Relaxed structures from a DFT study of these cases:
- Mo(CO)6 adsorbed on a full inhibitor layer of hexanethiol (bound by HexSH → C6H13* + S* + ½ H2; 2.6 per nm²) on bare Mo(110)
- the reaction Mo(CO)6 → Mo(CO)5* + CO* at a full inhibitor layer of hexanethiol (bound by HexSH → C6H13* + S* + ½ H2; 2.6 per nm²) on bare Mo(110)
- the reaction [S]* + Mo(CO)6 → [S]Mo(CO)5* + CO at a full inhibitor layer of hexanethiol (bound by HexSH → C6H13* + S* + ½ H2; 2.6 per nm²) on bare Mo(110)
- Mo(CO)6 adsorbed on a full inhibitor layer of hexanethiol (bound by HexSH → C6H13* + S* + ½ H2; 2.6 per nm²), less one molecule per cell, on bare Mo(110)

They can include metastable forms and reference structures, such as a clean host or a free molecule. Learned potentials proposed many of the starting structures, and made any amorphous part.

A slab (C29H52Mo89O5S4), relaxed in r2SCAN+rVV10 with the first 44 atoms held:
179
Lattice="12.9631 0 0 -6.1003 11.8623 0 0 0 30" pbc="T T F"
Mo 6.482 0 6
Mo 9.15 0.539 6
Mo 11.819 1.078 6
Mo 1.525 1.618 6
Mo 4.194 2.157 6
Mo 6.863 2.696 6
Mo 9.532 3.235 6
Mo -0.762 3.774 6
Mo 1.906 4.314 6
Mo 4.575 4.853 6
Mo 7.244 5.392 6
Mo -3.05 5.931 6
Mo -0.381 6.47 6
Mo 2.288 7.01 6
Mo 4.957 7.549 6
Mo 7.625 8.088 6
Mo -2.669 8.627 6
Mo 0 9.166 6
Mo 2.669 9.706 6
Mo 5.338 10.245 6
Mo -4.957 10.784 6
Mo -2.288 11.323 6
Mo 0 0 8.223
Mo 2.669 0.539 8.223
Mo 5.338 1.078 8.223
Mo 8.007 1.618 8.223
Mo 10.676 2.157 8.223
Mo 0.381 2.696 8.223
Mo 3.05 3.235 8.223
Mo 5.719 3.774 8.223
Mo 8.388 4.314 8.223
Mo -1.906 4.853 8.223
Mo 0.763 5.392 8.223
Mo 3.431 5.931 8.223
Mo 6.1 6.47 8.223
Mo 8.769 7.01 8.223
Mo -1.525 7.549 8.223
Mo 1.144 8.088 8.223
Mo 3.813 8.627 8.223
Mo 6.482 9.166 8.223
Mo -3.813 9.706 8.223
Mo -1.144 10.245 8.223
Mo 1.525 10.784 8.223
Mo 4.194 11.323 8.223
Mo 11.839 1.091 10.413
Mo 6.904 2.669 10.43
Mo 4.602 4.828 10.43
Mo 2.262 7.021 10.427
Mo 7.586 8.088 10.444
Mo -0.033 9.204 10.4
Mo -4.963 10.785 10.448
Mo -2.305 11.329 10.444
Mo 6.47 0.005 10.459
Mo 9.147 0.534 10.482
Mo 1.518 1.63 10.455
Mo 4.202 2.152 10.458
Mo 9.549 3.247 10.461
Mo -0.731 3.766 10.455
Mo 1.916 4.317 10.505
Mo 7.244 5.398 10.464
Mo -3.047 5.935 10.464
Mo -0.383 6.468 10.46
Mo 4.942 7.523 10.467
Mo -2.667 8.621 10.459
Mo 2.665 9.707 10.5
Mo 5.317 10.216 10.488
Mo 1.058 8.076 12.538
Mo 2.736 0.543 12.589
Mo 5.382 1.12 12.579
Mo 10.663 2.199 12.601
Mo 3.01 3.214 12.646
Mo 5.688 3.749 12.591
Mo 8.409 4.267 12.6
Mo -1.826 4.885 12.627
Mo 3.473 5.952 12.63
Mo -1.512 7.594 12.604
Mo -3.91 9.687 12.57
Mo 4.262 11.399 12.612
Mo 6.884 11.818 12.587
Mo 8.023 1.642 12.693
Mo 0.379 2.662 12.684
Mo 0.82 5.39 12.732
Mo 6.157 6.481 12.651
Mo 8.74 6.974 12.654
Mo 3.776 8.616 12.733
Mo 6.469 9.131 12.663
Mo -1.164 10.27 12.688
Mo 1.523 10.77 12.653
C -1.767 11.852 14.333
C 9.023 2.775 14.389
S 4.956 5.144 14.396
S -2.653 6.323 14.391
S 2.113 6.983 14.356
C 7.5 10.246 14.357
S 3.167 10.292 14.399
C 1.374 3.626 14.46
H -1.426 9.602 14.522
H -4.34 10.165 14.526
H 3.302 0.387 14.588
H -0.165 2.002 14.574
H 10.134 2.673 14.595
H -5.638 11.338 14.6
H 5.009 0.794 14.726
H 8.831 3.835 14.695
H 2.432 3.431 14.774
H 1.198 4.672 14.788
H 7.849 0.967 14.873
H 6.364 8.519 15.118
C -1.539 10.587 15.145
C 0.434 2.725 15.242
C 8.296 1.864 15.381
C 6.864 9.435 15.501
H 0.505 11.04 15.54
H -0.355 3.335 15.694
H -2.456 10.325 15.681
H 1.782 1.14 15.805
H 7.439 2.397 15.805
H 0.302 8.601 15.758
H 10.095 0.875 15.981
H 8.604 8.299 16.036
H 6.066 10.022 15.966
C -0.345 10.615 16.085
C 1.094 1.843 16.293
H 12.519 0.354 16.511
C 9.24 1.358 16.471
C 7.929 9.02 16.517
C 0.026 9.236 16.609
H -4.425 9.904 16.749
H -1.982 8.464 16.785
H 1.708 2.481 16.931
C 6.82 5.122 16.93
H -0.572 11.299 16.91
H 2.138 11.384 16.894
O 4.709 1.916 17.018
H 9.631 2.24 16.993
C 4.777 3.064 16.974
Mo 4.765 5.09 16.976
O 7.966 5.077 16.952
H -0.449 6.525 16.998
C 4.444 7.129 17.017
C 0.08 1.085 17.139
O 4.155 8.231 17.113
C 2.746 4.978 17.206
H 0.927 9.314 17.229
C -1.081 8.55 17.402
C 8.616 0.38 17.454
H -0.688 1.789 17.483
O 1.635 4.891 17.485
H 6.798 7.555 17.606
C 7.399 8.442 17.817
H 7.752 0.844 17.947
C -0.672 7.159 17.86
H 4.377 11.318 17.994
H -4.578 11.616 18.034
H -3.767 7.372 18.279
H -1.355 9.172 18.263
H 6.72 9.16 18.292
C 0.692 0.395 18.355
H -1.461 6.673 18.437
H 0.226 7.195 18.481
C 3.503 11.738 18.507
C 8.512 8.062 18.784
H 6.807 11.59 18.796
C 4.853 5.072 18.945
H 10.551 1.774 19.022
H -3.862 8.954 19.028
H 3.045 10.904 19.048
H 1.993 2.004 19.052
C 1.185 1.369 19.42
C 10.041 0.939 19.507
H 0.374 2.023 19.751
H 7.428 6.506 19.834
H 9.18 1.347 20.041
O 4.91 5.054 20.096
C 7.981 7.421 20.058
H 10.727 0.526 20.25
H 1.563 0.836 20.293
H 7.299 8.094 20.584
H 8.789 7.162 20.745

A slab (C24H39Mo89O6S3), relaxed in r2SCAN+rVV10 with the first 44 atoms held:
161
Lattice="12.9631 0 0 -6.1003 11.8623 0 0 0 27.5" pbc="T T F"
Mo 6.482 0 6
Mo 9.15 0.539 6
Mo 11.819 1.078 6
Mo 1.525 1.618 6
Mo 4.194 2.157 6
Mo 6.863 2.696 6
Mo 9.532 3.235 6
Mo -0.762 3.774 6
Mo 1.906 4.314 6
Mo 4.575 4.853 6
Mo 7.244 5.392 6
Mo -3.05 5.931 6
Mo -0.381 6.47 6
Mo 2.288 7.01 6
Mo 4.957 7.549 6
Mo 7.625 8.088 6
Mo -2.669 8.627 6
Mo 0 9.166 6
Mo 2.669 9.706 6
Mo 5.338 10.245 6
Mo -4.957 10.784 6
Mo -2.288 11.323 6
Mo 0 0 8.223
Mo 2.669 0.539 8.223
Mo 5.338 1.078 8.223
Mo 8.007 1.618 8.223
Mo 10.676 2.157 8.223
Mo 0.381 2.696 8.223
Mo 3.05 3.235 8.223
Mo 5.719 3.774 8.223
Mo 8.388 4.314 8.223
Mo -1.906 4.853 8.223
Mo 0.763 5.392 8.223
Mo 3.431 5.931 8.223
Mo 6.1 6.47 8.223
Mo 8.769 7.01 8.223
Mo -1.525 7.549 8.223
Mo 1.144 8.088 8.223
Mo 3.813 8.627 8.223
Mo 6.482 9.166 8.223
Mo -3.813 9.706 8.223
Mo -1.144 10.245 8.223
Mo 1.525 10.784 8.223
Mo 4.194 11.323 8.223
Mo 9.166 0.519 10.449
Mo 11.864 1.094 10.431
Mo 9.564 3.198 10.412
Mo 4.574 4.837 10.39
Mo 7.253 5.408 10.449
Mo 4.938 7.566 10.414
Mo -0.02 9.183 10.407
Mo 0.355 11.853 10.436
Mo 1.54 1.635 10.465
Mo 4.2 2.162 10.513
Mo 6.869 2.682 10.45
Mo -0.735 3.753 10.459
Mo 1.89 4.311 10.483
Mo 9.904 5.922 10.485
Mo -0.388 6.471 10.469
Mo 2.274 7.02 10.455
Mo 7.594 8.093 10.457
Mo -2.685 8.618 10.47
Mo 2.65 9.697 10.496
Mo 5.322 10.229 10.483
Mo -4.958 10.784 10.451
Mo -2.28 11.329 10.473
Mo 3.488 5.903 12.535
Mo 2.689 0.483 12.588
Mo 7.972 1.577 12.595
Mo 10.713 2.184 12.644
Mo 5.756 3.879 12.616
Mo 8.473 4.227 12.629
Mo -1.936 4.849 12.599
Mo 6.042 6.487 12.573
Mo -1.508 7.567 12.594
Mo 1.023 8.093 12.588
Mo -3.933 9.646 12.593
Mo 4.229 11.389 12.558
Mo -6.043 11.843 12.584
Mo 0.402 2.735 12.738
Mo 3.141 3.174 12.741
Mo 0.801 5.39 12.695
Mo 3.753 8.605 12.735
Mo 6.437 9.208 12.669
Mo -1.161 10.271 12.733
Mo 1.478 10.761 12.658
Mo 5.39 1.094 12.823
Mo 8.709 7.029 12.778
C 7.126 5.099 13.94
C 4.833 2.643 14.114
C 9.001 2.224 14.265
O 7.228 6.382 14.344
S 2.329 7 14.302
H -0.283 2.033 14.44
S -2.523 6.36 14.403
H -1.503 9.373 14.429
S 3.099 10.34 14.372
C 7.412 10.289 14.411
C -1.907 11.616 14.438
H 3.149 0.134 14.642
C 0.872 3.976 14.628
H 5.872 8.669 14.566
O 3.699 2.835 14.742
H -4.508 10.044 14.731
H -5.682 11.374 14.669
O 10.132 2.097 14.777
H 4.839 0.519 14.916
H 0.339 4.924 14.85
Mo 7.033 3.107 14.995
H 1.877 4.054 15.033
C -1.682 10.294 15.147
C 0.114 2.823 15.223
C 6.427 9.457 15.208
H 5.601 10.095 15.524
H -0.845 3.141 15.638
H 0.102 8.26 15.649
H -2.608 9.937 15.608
H 1.769 1.549 15.676
H 0.34 10.743 15.656
H 7.861 8.081 16.032
C 8.429 3.952 16.138
C -0.517 10.256 16.129
C 0.91 1.968 16.206
H 5.615 7.016 16.184
C 7.169 1.561 16.279
C 5.746 3.987 16.259
C 6.989 8.65 16.372
H 0.279 1.13 16.531
C -0.123 8.847 16.55
O 9.215 4.412 16.832
H -0.535 6.115 16.788
H -2.112 8.046 16.828
H 4.233 9.007 16.829
O 5.022 4.471 17.001
C 5.952 7.702 16.969
H -0.788 10.86 17.002
O 7.356 0.78 17.102
H 2.086 3.532 17.092
H 0.817 8.899 17.11
H 7.339 9.361 17.132
H 2.973 0.31 17.186
H 3.972 1.756 17.319
C 1.399 2.747 17.423
H 3.331 6.758 17.365
C -1.164 8.1 17.375
C 4.737 8.393 17.583
C -0.708 6.684 17.706
H 6.435 7.077 17.729
C 3.3 1.094 17.874
H 0.551 3.25 17.901
C 3.731 7.4 18.153
H -1.455 6.145 18.291
H 0.229 6.695 18.27
H -1.367 8.656 18.298
C 2.116 1.868 18.447
H 5.068 9.08 18.37
H 2.892 7.915 18.625
H 3.876 0.613 18.667
H 1.402 1.165 18.891
H 4.194 6.752 18.903
H 2.464 2.506 19.264

A slab (C24H39Mo89O6S3), relaxed in r2SCAN+rVV10 with the first 44 atoms held:
161
Lattice="12.9631 0 0 -6.1003 11.8623 0 0 0 27.5" pbc="T T F"
Mo 6.482 0 6
Mo 9.15 0.539 6
Mo 11.819 1.078 6
Mo 1.525 1.618 6
Mo 4.194 2.157 6
Mo 6.863 2.696 6
Mo 9.532 3.235 6
Mo -0.762 3.774 6
Mo 1.906 4.314 6
Mo 4.575 4.853 6
Mo 7.244 5.392 6
Mo -3.05 5.931 6
Mo -0.381 6.47 6
Mo 2.288 7.01 6
Mo 4.957 7.549 6
Mo 7.625 8.088 6
Mo -2.669 8.627 6
Mo 0 9.166 6
Mo 2.669 9.706 6
Mo 5.338 10.245 6
Mo -4.957 10.784 6
Mo -2.288 11.323 6
Mo 0 0 8.223
Mo 2.669 0.539 8.223
Mo 5.338 1.078 8.223
Mo 8.007 1.618 8.223
Mo 10.676 2.157 8.223
Mo 0.381 2.696 8.223
Mo 3.05 3.235 8.223
Mo 5.719 3.774 8.223
Mo 8.388 4.314 8.223
Mo -1.906 4.853 8.223
Mo 0.763 5.392 8.223
Mo 3.431 5.931 8.223
Mo 6.1 6.47 8.223
Mo 8.769 7.01 8.223
Mo -1.525 7.549 8.223
Mo 1.144 8.088 8.223
Mo 3.813 8.627 8.223
Mo 6.482 9.166 8.223
Mo -3.813 9.706 8.223
Mo -1.144 10.245 8.223
Mo 1.525 10.784 8.223
Mo 4.194 11.323 8.223
Mo 11.864 1.094 10.43
Mo 9.565 3.198 10.412
Mo 4.574 4.837 10.391
Mo 4.938 7.566 10.413
Mo -0.019 9.183 10.408
Mo 0.356 11.852 10.437
Mo 9.165 0.519 10.45
Mo 1.541 1.635 10.465
Mo 4.2 2.163 10.514
Mo 6.869 2.682 10.451
Mo -0.734 3.753 10.458
Mo 1.89 4.311 10.482
Mo 7.253 5.407 10.45
Mo 9.904 5.923 10.486
Mo -0.387 6.47 10.47
Mo 2.274 7.02 10.456
Mo 7.593 8.093 10.456
Mo -2.684 8.618 10.469
Mo 2.65 9.697 10.495
Mo 5.322 10.229 10.483
Mo -4.958 10.783 10.451
Mo -2.28 11.329 10.473
Mo 3.488 5.903 12.536
Mo 2.691 0.483 12.588
Mo 7.973 1.58 12.594
Mo 10.711 2.184 12.643
Mo 5.756 3.879 12.617
Mo 8.474 4.226 12.631
Mo -1.932 4.849 12.598
Mo 6.042 6.488 12.574
Mo -1.507 7.566 12.595
Mo 1.024 8.093 12.589
Mo -3.932 9.645 12.592
Mo 4.23 11.388 12.559
Mo -6.043 11.842 12.583
Mo 0.403 2.733 12.732
Mo 3.14 3.172 12.744
Mo 0.801 5.39 12.695
Mo 3.754 8.606 12.736
Mo 6.437 9.206 12.667
Mo -1.162 10.268 12.731
Mo 1.477 10.759 12.657
Mo 5.392 1.093 12.822
Mo 8.71 7.031 12.776
C 7.12 5.093 13.94
C 4.836 2.64 14.115
C 9 2.232 14.266
O 7.231 6.377 14.341
S 2.331 6.999 14.303
H -0.308 2.044 14.425
S -2.524 6.356 14.402
H -1.499 9.371 14.428
S 3.102 10.34 14.374
C 7.418 10.288 14.406
C -1.905 11.613 14.437
H 3.152 0.132 14.641
C 0.878 3.968 14.624
H 5.882 8.664 14.57
O 3.7 2.827 14.743
H -4.5 10.046 14.724
H -5.678 11.373 14.665
O 10.133 2.103 14.776
H 0.353 4.922 14.841
H 4.843 0.517 14.912
Mo 7.034 3.106 14.998
H 1.881 4.037 15.037
C -1.679 10.292 15.145
C 0.102 2.824 15.213
C 6.44 9.453 15.208
H 5.615 10.09 15.532
H -0.853 3.154 15.627
H 0.105 8.261 15.646
H -2.605 9.934 15.606
H 1.738 1.525 15.662
H 0.341 10.745 15.656
H 7.879 8.075 16.017
C 8.431 3.954 16.136
C -0.515 10.256 16.128
C 0.879 1.948 16.19
H 5.631 7.019 16.21
C 7.169 1.561 16.284
C 5.744 3.977 16.269
C 7.016 8.649 16.368
H 0.236 1.112 16.497
C -0.116 8.848 16.548
O 9.222 4.414 16.825
H -0.541 6.113 16.781
H -2.103 8.047 16.842
H 4.266 9.018 16.85
O 5.019 4.453 17.016
C 5.982 7.71 16.985
H -0.787 10.858 17.002
O 7.349 0.782 17.11
H 2.08 3.47 17.117
H 0.827 8.902 17.103
H 7.38 9.362 17.12
H 2.894 0.242 17.166
H 3.921 1.66 17.369
C 1.366 2.699 17.424
H 3.375 6.776 17.44
C -1.15 8.099 17.381
C 4.78 8.416 17.607
C -0.691 6.682 17.703
H 6.47 7.09 17.744
C 3.22 0.999 17.885
H 0.522 3.218 17.894
H 0.259 6.691 18.244
C 3.781 7.437 18.21
H -1.424 6.145 18.305
H -1.344 8.653 18.307
C 2.037 1.783 18.447
H 5.129 9.117 18.375
H 3.761 0.481 18.679
H 2.946 7.961 18.678
H 1.296 1.086 18.854
H 4.252 6.806 18.968
H 2.377 2.394 19.288

A slab (C24H39Mo89O6S3), relaxed in r2SCAN+rVV10 with the first 44 atoms held:
161
Lattice="12.9631 0 0 -6.1003 11.8623 0 0 0 27.5" pbc="T T F"
Mo 6.482 0 6
Mo 9.15 0.539 6
Mo 11.819 1.078 6
Mo 1.525 1.618 6
Mo 4.194 2.157 6
Mo 6.863 2.696 6
Mo 9.532 3.235 6
Mo -0.762 3.774 6
Mo 1.906 4.314 6
Mo 4.575 4.853 6
Mo 7.244 5.392 6
Mo -3.05 5.931 6
Mo -0.381 6.47 6
Mo 2.288 7.01 6
Mo 4.957 7.549 6
Mo 7.625 8.088 6
Mo -2.669 8.627 6
Mo 0 9.166 6
Mo 2.669 9.706 6
Mo 5.338 10.245 6
Mo -4.957 10.784 6
Mo -2.288 11.323 6
Mo 0 0 8.223
Mo 2.669 0.539 8.223
Mo 5.338 1.078 8.223
Mo 8.007 1.618 8.223
Mo 10.676 2.157 8.223
Mo 0.381 2.696 8.223
Mo 3.05 3.235 8.223
Mo 5.719 3.774 8.223
Mo 8.388 4.314 8.223
Mo -1.906 4.853 8.223
Mo 0.763 5.392 8.223
Mo 3.431 5.931 8.223
Mo 6.1 6.47 8.223
Mo 8.769 7.01 8.223
Mo -1.525 7.549 8.223
Mo 1.144 8.088 8.223
Mo 3.813 8.627 8.223
Mo 6.482 9.166 8.223
Mo -3.813 9.706 8.223
Mo -1.144 10.245 8.223
Mo 1.525 10.784 8.223
Mo 4.194 11.323 8.223
Mo 9.165 0.518 10.449
Mo 11.864 1.095 10.43
Mo 6.869 2.684 10.449
Mo 9.564 3.198 10.411
Mo 4.573 4.838 10.391
Mo 7.253 5.407 10.449
Mo 4.937 7.564 10.413
Mo -0.019 9.183 10.409
Mo -4.958 10.785 10.447
Mo 0.358 11.852 10.436
Mo 1.543 1.634 10.465
Mo 4.201 2.163 10.509
Mo -0.734 3.754 10.458
Mo 1.888 4.311 10.483
Mo 9.903 5.923 10.484
Mo -0.388 6.47 10.47
Mo 2.274 7.019 10.455
Mo 7.592 8.093 10.457
Mo -2.684 8.617 10.467
Mo 2.65 9.696 10.495
Mo 5.321 10.229 10.483
Mo -2.278 11.329 10.473
Mo 3.485 5.903 12.541
Mo 2.693 0.486 12.587
Mo 7.973 1.577 12.587
Mo 10.712 2.185 12.643
Mo 5.753 3.877 12.615
Mo 8.473 4.229 12.633
Mo -1.935 4.848 12.596
Mo 6.041 6.487 12.575
Mo -1.508 7.564 12.593
Mo 1.023 8.092 12.589
Mo -3.929 9.653 12.583
Mo 4.231 11.386 12.562
Mo -6.042 11.846 12.576
Mo 0.399 2.738 12.739
Mo 3.144 3.174 12.734
Mo 0.806 5.384 12.699
Mo 3.76 8.602 12.74
Mo 6.438 9.203 12.663
Mo -1.163 10.277 12.734
Mo 1.481 10.757 12.659
Mo 5.393 1.087 12.815
Mo 8.702 7.031 12.775
C 7.124 5.102 13.943
C 4.826 2.635 14.111
C 8.994 2.222 14.265
S 2.316 7.002 14.309
H -0.306 2.03 14.418
S -2.538 6.347 14.397
O 7.217 6.384 14.351
H -1.593 9.355 14.385
S 3.113 10.334 14.379
C 7.432 10.306 14.378
C -1.869 11.615 14.47
C 0.852 3.972 14.643
H 5.954 8.645 14.621
H -5.678 11.389 14.642
H 3.194 0.157 14.655
O 3.695 2.818 14.742
H -4.474 10.092 14.678
O 10.126 2.084 14.772
H 0.316 4.914 14.872
H 4.885 0.483 14.979
Mo 7.028 3.099 14.988
H 1.857 4.042 15.051
C -1.715 10.262 15.135
C 0.092 2.809 15.216
C 6.505 9.455 15.226
H -0.87 3.118 15.631
H -2.665 9.936 15.576
H 5.678 10.074 15.579
H 1.762 1.553 15.662
H -0.334 7.993 15.66
H 0.357 10.402 15.703
H 8.021 8.126 15.967
C 8.433 3.909 16.148
C -0.589 10.068 16.141
C 7.104 1.517 16.232
C 0.88 1.934 16.185
C 5.742 4.009 16.235
H 5.823 7.047 16.418
C 7.182 8.705 16.367
H 0.26 1.071 16.461
C -0.49 8.607 16.558
O 9.231 4.347 16.843
O 7.241 0.692 17.019
O 5.016 4.524 16.955
H 0.863 6.214 17.015
H -1.453 8.281 16.975
H 4.444 9.012 17.047
H -0.784 10.707 17.009
H 2.996 0.324 17.135
C 6.224 7.788 17.118
H 1.584 8.598 17.12
H 7.6 9.455 17.053
H 2 3.482 17.172
H 3.932 1.787 17.433
C 1.317 2.67 17.446
C 0.621 8.298 17.551
C 5.069 8.517 17.798
C 3.255 1.064 17.897
H 0.445 3.137 17.916
C 0.645 6.816 17.902
H 6.788 7.224 17.869
H 3.763 6.802 17.979
H -0.324 6.491 18.29
H 5.468 9.312 18.44
C 2.014 1.756 18.453
H 0.486 8.9 18.457
C 4.199 7.574 18.617
H 3.803 0.543 18.685
H 1.402 6.585 18.652
H 1.304 1.002 18.812
H 3.382 8.108 19.104
H 2.294 2.352 19.326
H 4.784 7.071 19.391
